Relaxed structures: Ca3Al3Si2SbO14

In Ca3Al3Si2SbO14, one O atom in 42 (next to 1 Al and 1 Si) was replaced by N, F or Se. All runs used one cell of 69 atoms, in which the atoms and the lattice relaxed.

Ca3Al3Si2SbO14 (P321), relaxed in HSE06:
{"group": "P321", "cell": {"a": 8.029, "c": 4.922}, "sites": [["Al", "3f", 0, 0.7442, 0.5], ["Ca", "3e", 0, 0.4249, 0], ["O", "2d", "1/3", "2/3", 0.7837], ["O", "6g", 0.0931, 0.226, 0.7615], ["O", "6g", 0.156, 0.6841, 0.3246], ["Sb", "1a", 0, 0, 0], ["Si", "2d", "1/3", "2/3", 0.4594]]}

Ca3Al3Si2SbO14 (P321), relaxed in PBEsol:
{"group": "P321", "cell": {"a": 7.988, "c": 4.935}, "sites": [["Al", "3f", 0, 0.7467, 0.5], ["Ca", "3e", 0, 0.4269, 0], ["O", "2d", "1/3", "2/3", 0.7836], ["O", "6g", 0.0887, 0.2276, 0.7594], ["O", "6g", 0.1547, 0.6843, 0.3199], ["Sb", "1a", 0, 0, 0], ["Si", "2d", "1/3", "2/3", 0.4578]]}

Ca3Al3Si2SbO14 (P321), relaxed in r2SCAN:
{"group": "P321", "cell": {"a": 8.018, "c": 4.92}, "sites": [["Al", "3f", 0, 0.2558, 0.5], ["Ca", "3e", 0, 0.5745, 0], ["O", "2d", "1/3", "2/3", 0.2164], ["O", "6g", 0.0927, 0.8658, 0.2392], ["O", "6g", 0.1562, 0.4713, 0.677], ["Sb", "1a", 0, 0, 0], ["Si", "2d", "1/3", "2/3", 0.5414]]}

F substituting for O (next to 1 Al and 1 Si) in Ca3Al3Si2SbO14 (P321), 1 in 42, spin-polarized, relaxed in HSE06:
69
Lattice="8.0064 0.0028 4.9466 -4.0155 6.9649 4.9703 -4.0301 -6.9844 4.9859" pbc="T T T"
Al -1.011 -1.841 2.396
Al -1.038 1.745 2.468
Al 1.675 -0.463 2.708
O 0.475 -1.653 3.324
O 3.214 -1.093 3.298
O -0.678 3.263 3.326
O -2.446 -2.153 3.377
O 1.248 0.895 3.744
O -1.54 0.68 3.773
Ca -2.418 -3.966 4.936
Ca 1.722 -2.98 4.935
Ca 4.62 0.016 4.947
Ca -2.334 3.98 4.928
Sb -0.089 -0.001 5.045
Ca -3.431 0.058 4.997
Ca 1.686 2.88 4.95
O 0.032 4.597 6.035
O -2.537 6.161 5.966
O -3.896 -5.385 6.133
O -4.027 -2.364 6.069
O 4.062 -2.291 6.064
O 6.644 -0.649 6.1
O 1.279 -1.024 6.229
O 0.138 1.582 6.189
O -1.588 -0.486 6.411
O 5.472 2.176 6.535
O -4.766 3.608 6.502
O 3.368 3.671 6.543
F -0.7 -5.829 6.581
O -0.77 -3.288 6.634
O -4.838 1.041 6.637
O 3.118 1.077 6.568
O -2.555 2.27 6.638
O 1.513 -4.611 6.671
Si 3.987 2.31 7.218
Si 0.028 -4.532 7.305
Si -4.065 2.338 7.275
Al 2.991 5.164 7.422
Al 3.023 -5.147 7.482
Al -1.119 -1.762 7.519
Al -5.992 -0.015 7.463
Al 2.039 -0.03 7.457
Al -1.08 1.725 7.471
Si 0.024 4.6 7.632
Si -4.063 -2.367 7.664
Si 4.054 -2.283 7.66
O 3.45 -3.65 8.345
O -4.927 -1.141 8.323
O 3.189 -1.068 8.335
O -0.621 3.258 8.317
O 1.511 4.737 8.299
O -2.598 -2.22 8.395
O 2.549 -6.278 8.75
O -6.784 0.961 8.7
O 4.169 5.429 8.7
O 0.069 -1.602 8.807
O 1.239 0.872 8.752
O 3.968 2.336 8.816
O -0.054 -4.656 8.875
O -1.51 0.705 8.862
O -4.118 2.43 8.869
Ca -3.433 -0.261 9.935
Sb -8.006 0.018 9.916
Ca 1.641 2.936 9.872
Ca 1.698 -2.952 9.966
Sb -0.046 -0.006 9.958
O 1.25 -0.927 11.114
O 0.126 1.577 11.114
O -1.474 -0.664 11.151

F substituting for O (next to 1 Al and 1 Si) in Ca3Al3Si2SbO14 (P321), 1 in 42, spin-polarized, relaxed in PBEsol:
69
Lattice="7.9604 -0.0188 4.9572 -4.0069 6.9296 4.974 -3.9905 -6.9388 5.0004" pbc="T T T"
Al -1.003 -1.801 2.424
Al -1.018 1.713 2.466
Al 1.699 -0.416 2.703
O 3.215 -1.07 3.339
O -2.436 -2.148 3.405
O 0.481 -1.602 3.383
O -0.683 3.236 3.351
O 1.237 0.973 3.698
O -1.569 0.63 3.754
Ca -2.396 -3.918 4.948
Ca -2.315 3.947 4.936
Ca 1.713 -2.988 4.955
Sb -0.08 0.015 5.039
Ca 4.592 0.009 4.975
Ca -3.431 0.065 5.006
Ca 1.677 2.898 4.95
O 0.023 4.578 6.048
O -2.523 6.09 5.975
O -3.821 -5.324 6.141
O -4.008 -2.344 6.073
O 4.025 -2.288 6.074
O 6.581 -0.629 6.137
O 0.19 1.604 6.22
O 1.214 -1.102 6.28
O -1.596 -0.487 6.386
O 5.447 2.131 6.524
O -4.715 3.632 6.494
O 3.341 3.636 6.53
F -0.732 -5.847 6.612
O 1.505 -4.649 6.647
O -0.769 -3.295 6.626
O 3.09 1.03 6.556
O -4.832 1.052 6.622
O -2.526 2.251 6.618
Si 3.958 2.269 7.222
Si 0.03 -4.536 7.324
Si -4.035 2.34 7.276
Al 2.981 5.129 7.432
Al 3.013 -5.162 7.494
Al -1.072 -1.748 7.509
Al 2 -0.056 7.472
Al -5.971 -0.007 7.48
Al -1.06 1.708 7.488
Si -4.026 -2.347 7.68
Si 4.014 -2.29 7.682
Si 0.021 4.576 7.658
O 1.513 4.695 8.341
O 3.407 -3.661 8.379
O -2.554 -2.195 8.418
O -4.889 -1.115 8.358
O 3.152 -1.075 8.383
O -0.637 3.238 8.362
O -6.747 1.007 8.711
O 4.184 5.365 8.706
O 2.52 -6.297 8.765
O 0.112 -1.623 8.821
O 1.222 0.896 8.757
O 3.937 2.303 8.833
O -0.025 -4.645 8.908
O -1.532 0.665 8.86
O -4.083 2.434 8.883
Sb -7.951 0.026 9.937
Ca 1.647 2.918 9.893
Ca 1.7 -2.969 9.988
Ca -3.421 -0.252 9.959
Sb -0.047 -0.017 9.973
O 1.233 -0.974 11.148
O 0.158 1.574 11.137
O -1.492 -0.647 11.185

F substituting for O (next to 1 Al and 1 Si) in Ca3Al3Si2SbO14 (P321), 1 in 42, spin-polarized, relaxed in r2SCAN:
69
Lattice="7.9906 -0.0031 4.943 -4.0133 6.9529 4.9677 -4.018 -6.967 4.9838" pbc="T T T"
Al -1.008 -1.835 2.401
Al -1.035 1.74 2.466
Al 1.694 -0.454 2.7
O 0.491 -1.65 3.317
O 3.224 -1.085 3.301
O -0.676 3.254 3.332
O -2.442 -2.145 3.385
O 1.253 0.903 3.734
O -1.55 0.676 3.767
Ca -2.406 -3.951 4.936
Ca 1.722 -2.986 4.93
Ca 1.68 2.883 4.947
Ca -2.326 3.97 4.929
Sb -0.09 -0.008 5.039
Ca 4.61 0.014 4.951
Ca -3.433 0.058 4.996
O 0.028 4.584 6.03
O -2.512 6.15 5.953
O -3.875 -5.36 6.132
O -4.019 -2.351 6.066
O 4.052 -2.289 6.057
O 6.627 -0.649 6.102
O 1.278 -1.043 6.229
O 0.144 1.584 6.187
O -1.595 -0.477 6.417
O 5.462 2.156 6.523
O -4.748 3.613 6.493
O 3.366 3.665 6.528
F -0.737 -5.823 6.584
O -0.769 -3.281 6.622
O -4.842 1.047 6.621
O 3.104 1.073 6.553
O -2.549 2.26 6.624
O 1.498 -4.631 6.652
Si 3.977 2.301 7.208
Si 0.019 -4.531 7.299
Si -4.057 2.335 7.266
Al 2.984 5.149 7.417
Al 3.01 -5.141 7.474
Al -1.117 -1.761 7.516
Al -5.981 -0.012 7.46
Al 2.034 -0.033 7.451
Al -1.08 1.721 7.467
Si 0.027 4.59 7.63
Si -4.054 -2.356 7.665
Si 4.043 -2.283 7.656
O 3.44 -3.65 8.344
O -4.922 -1.133 8.329
O 3.176 -1.071 8.338
O -0.618 3.249 8.318
O 1.512 4.725 8.304
O -2.591 -2.205 8.401
O 2.538 -6.269 8.746
O 1.237 0.878 8.742
O -6.764 0.975 8.694
O 4.168 5.408 8.693
O 0.076 -1.607 8.801
O 3.957 2.329 8.809
O -0.051 -4.652 8.872
O -1.526 0.707 8.857
O -4.108 2.423 8.865
Ca -3.446 -0.237 9.941
Sb -7.986 0.025 9.913
Ca 1.642 2.93 9.867
Ca 1.697 -2.956 9.957
Sb -0.053 -0.004 9.95
O 1.246 -0.934 11.108
O 0.126 1.583 11.111
O -1.485 -0.659 11.152
